Relaxed structures: Fm-3m Al(100) on P4/nmm CaHBr(001)

9 cells of Al(100) on 5 of CaHBr(001), with [01-1] along [120]; the film is strained by +1.8% and +1.8% in the plane and −1.7% along its normal. The learned potential PET-MAD placed the film on the substrate, for up to three pairs of terminations. DFT then relaxed up to 6 Å on each side of the interface, with the rest of the substrate held and the rest of the film rigid, and the same atoms of each slab alone.

The interface (Al54Br30Ca30H30), relaxed in r2SCAN+rVV10:
144
Lattice="3.8405 7.681 0 -7.681 3.8405 0 0 0 48" pbc="T T F"
Br -5.762 3.845 6.706
Br -1.922 3.845 6.706
Br 1.919 3.845 6.706
Br -1.922 7.685 6.706
Br 1.919 7.685 6.706
Ca -3.842 1.923 8.063
Ca -0.001 1.923 8.063
Ca -3.842 5.763 8.063
Ca -0.001 5.763 8.063
Ca -3.842 9.604 8.063
H -1.927 1.922 9.349
H -5.767 5.762 9.349
H -1.927 5.762 9.349
H 1.914 5.762 9.349
H -1.927 9.603 9.349
H -0.001 0.002 9.35
H -3.841 3.843 9.35
H -0.001 3.843 9.35
H -3.841 7.683 9.35
H -0.001 7.683 9.35
Ca -5.767 3.843 10.644
Ca -1.926 3.843 10.644
Ca 1.914 3.843 10.644
Ca -1.926 7.683 10.644
Ca 1.914 7.683 10.644
Br -3.841 1.92 11.944
Br 0 1.92 11.944
Br -3.84 5.761 11.944
Br 0 5.761 11.944
Br -3.841 9.601 11.944
Br -5.761 3.84 14.615
Br -1.92 3.841 14.615
Br 1.92 3.841 14.615
Br -1.92 7.681 14.615
Br 1.92 7.681 14.615
Ca -3.841 1.92 15.927
Ca 0 1.92 15.927
Ca -3.84 5.761 15.927
Ca 0 5.761 15.927
Ca -3.841 9.601 15.927
H 0 0 17.219
H -1.92 1.92 17.219
H -3.841 3.84 17.219
H 0 3.84 17.219
H -5.761 5.761 17.219
H -1.92 5.761 17.219
H 1.92 5.761 17.219
H -3.841 7.681 17.219
H 0 7.681 17.219
H -1.92 9.601 17.219
Ca -5.761 3.84 18.512
Ca -1.92 3.841 18.512
Ca 1.92 3.841 18.512
Ca -1.92 7.681 18.512
Ca 1.92 7.681 18.512
Br -3.841 1.92 19.824
Br 0 1.92 19.824
Br -3.84 5.761 19.824
Br 0 5.761 19.824
Br -3.841 9.601 19.824
Br -5.761 3.84 22.495
Br -1.92 3.841 22.495
Br 1.92 3.841 22.495
Br -1.92 7.681 22.495
Br 1.92 7.681 22.495
Ca -3.841 1.92 23.798
Ca 0 1.921 23.798
Ca -3.841 5.761 23.798
Ca 0 5.761 23.799
Ca -3.841 9.601 23.798
H 0 0 25.084
H -1.92 1.921 25.084
H -3.841 3.841 25.083
H 0 3.841 25.084
H -5.761 5.762 25.084
H -1.92 5.761 25.084
H 1.92 5.761 25.085
H -3.841 7.682 25.084
H 0 7.681 25.085
H -1.921 9.601 25.084
Ca -5.76 3.841 26.362
Ca -1.921 3.841 26.362
Ca 1.92 3.84 26.364
Ca -1.921 7.682 26.363
Ca 1.921 7.682 26.364
Br -3.84 1.922 27.695
Br 0 1.921 27.695
Br -3.842 5.761 27.695
Br -0.001 5.762 27.697
Br -3.839 9.602 27.697
Al -1.242 2.704 31.394
Al -3.794 3.97 31.396
Al -6.347 5.24 31.393
Al 0.045 5.245 31.395
Al -2.505 6.541 31.394
Al -5.085 7.809 31.391
Al 1.336 7.81 31.391
Al -1.243 9.087 31.395
Al -3.79 10.381 31.395
Al -0.595 0.774 33.342
Al -3.154 2.05 33.34
Al -5.713 3.331 33.348
Al 0.687 3.329 33.343
Al -1.875 4.613 33.347
Al -4.433 5.893 33.34
Al 1.967 5.892 33.341
Al -0.592 7.173 33.343
Al -3.157 8.452 33.342
Al -1.236 2.691 35.256
Al -3.793 3.972 35.256
Al -6.353 5.253 35.255
Al 0.048 5.252 35.254
Al -2.514 6.534 35.256
Al -5.074 7.811 35.256
Al 1.328 7.813 35.256
Al -1.233 9.091 35.255
Al -3.796 10.374 35.255
Al -0.593 0.772 37.317
Al -3.154 2.052 37.317
Al -5.714 3.332 37.317
Al 0.687 3.332 37.317
Al -1.874 4.612 37.317
Al -4.434 5.893 37.317
Al 1.967 5.893 37.317
Al -0.593 7.173 37.317
Al -3.154 8.453 37.317
Al -1.232 2.693 39.302
Al -3.793 3.973 39.302
Al -6.353 5.253 39.302
Al 0.048 5.253 39.302
Al -2.512 6.533 39.302
Al -5.073 7.814 39.302
Al 1.328 7.814 39.302
Al -1.232 9.094 39.302
Al -3.793 10.374 39.302
Al -0.592 0.771 41.304
Al -3.152 2.051 41.304
Al -5.713 3.331 41.304
Al 0.688 3.331 41.304
Al -1.872 4.611 41.304
Al -4.432 5.891 41.304
Al 1.968 5.891 41.304
Al -0.592 7.172 41.304
Al -3.152 8.452 41.304

The strained slab of Fm-3m Al(100) alone (Al54), relaxed in r2SCAN+rVV10:
54
Lattice="3.8405 7.681 0 -7.681 3.8405 0 0 0 23.04" pbc="T T F"
Al -1.239 2.689 6.614
Al -3.799 3.97 6.614
Al -6.359 5.25 6.614
Al 0.041 5.25 6.614
Al -2.519 6.53 6.614
Al -5.079 7.81 6.614
Al 1.322 7.81 6.614
Al -1.239 9.09 6.614
Al -3.799 10.37 6.614
Al -0.599 0.769 8.556
Al -3.159 2.049 8.556
Al -5.719 3.329 8.556
Al 0.681 3.329 8.556
Al -1.879 4.609 8.556
Al -4.439 5.89 8.556
Al 1.962 5.89 8.556
Al -0.599 7.17 8.556
Al -3.159 8.45 8.556
Al -1.239 2.689 10.464
Al -3.799 3.969 10.464
Al -6.36 5.25 10.464
Al 0.041 5.25 10.464
Al -2.519 6.53 10.464
Al -5.079 7.81 10.464
Al 1.321 7.81 10.464
Al -1.239 9.09 10.464
Al -3.799 10.37 10.464
Al -0.599 0.769 12.515
Al -3.159 2.049 12.515
Al -5.72 3.33 12.515
Al 0.681 3.33 12.515
Al -1.879 4.61 12.515
Al -4.44 5.89 12.515
Al 1.961 5.89 12.515
Al -0.599 7.17 12.515
Al -3.159 8.45 12.515
Al -1.238 2.69 14.499
Al -3.798 3.97 14.499
Al -6.359 5.251 14.499
Al 0.042 5.251 14.499
Al -2.518 6.531 14.499
Al -5.079 7.811 14.499
Al 1.322 7.811 14.499
Al -1.238 9.091 14.499
Al -3.798 10.371 14.499
Al -0.598 0.768 16.502
Al -3.158 2.048 16.502
Al -5.718 3.329 16.502
Al 0.682 3.328 16.502
Al -1.878 4.609 16.502
Al -4.438 5.889 16.502
Al 1.963 5.889 16.502
Al -0.598 7.169 16.502
Al -3.158 8.449 16.502
